Relaxed surfaces of PbSrCa2Te4 (P4/mmm)

Miller indices refer to the conventional cell with roughly a = 6.5 Å, c = 6.5 Å. A slab's termination, or an adsorbate's site, needn't be the most stable one. Unless it was free, the lattice is the bulk crystal's, which may come from another functional.

A (001) slab (4 Ca, 2 Pb, 2 Sr and 8 Te atoms), relaxed in r2SCAN+rVV10 with the first 8 atoms held:
16
Lattice="6.4757 0 0 0 6.4757 0 0 0 25.1233" pbc="T T F"
Pb 0 0 10.941
Te 3.238 0 10.941
Te 0 3.238 10.941
Sr 3.238 3.238 10.941
Te 0 0 14.182
Ca 3.238 0 14.182
Ca 0 3.238 14.182
Te 3.238 3.238 14.182
Te 3.238 3.238 7.577
Te 0 0 7.698
Ca 3.238 0 7.847
Ca 0 3.238 7.847
Pb 0 0 17.234
Te 3.238 0 17.362
Te 0 3.238 17.362
Sr 3.238 3.238 17.424

A (110) slab (6 Ca, 3 Pb, 3 Sr and 12 Te atoms), relaxed in r2SCAN+rVV10:
24
Lattice="6.4822 0 0 0 9.158 0 0 0 29.137" pbc="T T F"
Te 0 2.32 7.599
Ca 3.241 2.327 8.102
Sr 0 0.052 9.947
Pb 0 4.326 9.956
Te 3.241 9.156 10.035
Te 3.241 4.603 10.056
Te 0 2.325 12.241
Ca 3.241 2.314 12.29
Te 0 6.92 12.267
Ca 3.241 6.892 12.276
Te 3.241 0.012 14.568
Sr 0 4.631 14.568
Te 3.241 4.604 14.568
Pb 0 9.018 14.568
Ca 3.241 2.314 16.847
Te 0 2.325 16.896
Te 0 6.92 16.87
Ca 3.241 6.892 16.861
Te 3.241 4.603 19.081
Te 3.241 9.156 19.102
Sr 0 0.052 19.19
Pb 0 4.326 19.181
Ca 3.241 2.327 21.035
Te 0 2.32 21.537

A (100) slab (4 Ca, 2 Pb, 2 Sr and 8 Te atoms), relaxed in r2SCAN+rVV10 with the first 8 atoms held:
16
Lattice="6.4822 0 0 0 6.4757 0 0 0 25.1135" pbc="T T F"
Te 0 0 10.938
Ca 3.241 0 10.938
Sr 0 3.238 10.938
Te 3.241 3.238 10.938
Pb 0 0 14.176
Te 3.241 0 14.176
Te 0 3.238 14.176
Ca 3.241 3.238 14.176
Te 0 3.238 7.62
Pb 0 0 7.846
Te 3.241 0 7.775
Ca 3.241 3.238 7.829
Ca 3.241 0 17.239
Sr 0 3.238 17.394
Te 3.241 3.238 17.409
Te 0 0 17.485

A (102) slab (8 Ca, 4 Pb, 4 Sr and 16 Te atoms), relaxed in r2SCAN+rVV10 with the first 16 atoms held:
32
Lattice="6.4757 0 0 0 14.483 0 0 0 28.4425" pbc="T T F"
Te 0 5.797 12.048
Sr 3.238 5.797 12.048
Ca 0 13.038 12.048
Te 3.238 13.038 12.048
Pb 0 2.901 13.497
Te 3.238 2.901 13.497
Te 0 10.143 13.497
Ca 3.238 10.143 13.497
Te 0 0.006 14.946
Sr 3.238 0.006 14.946
Ca 0 7.247 14.946
Te 3.238 7.247 14.946
Te 0 4.352 16.395
Ca 3.238 4.352 16.395
Pb 0 11.593 16.395
Te 3.238 11.593 16.395
Te 3.238 0.131 7.772
Pb 0 14.423 8.012
Sr 3.238 11.66 9.086
Te 0 11.601 9.181
Ca 3.238 1.243 10.607
Te 0 1.426 10.637
Te 3.238 8.734 10.658
Pb 0 8.715 10.801
Ca 0 1.491 17.64
Te 3.238 1.598 17.935
Te 0 8.628 17.884
Sr 3.238 8.806 17.934
Ca 3.238 13.121 19.115
Te 0 13.257 19.203
Ca 0 10.462 20.348
Te 3.238 10.455 20.751
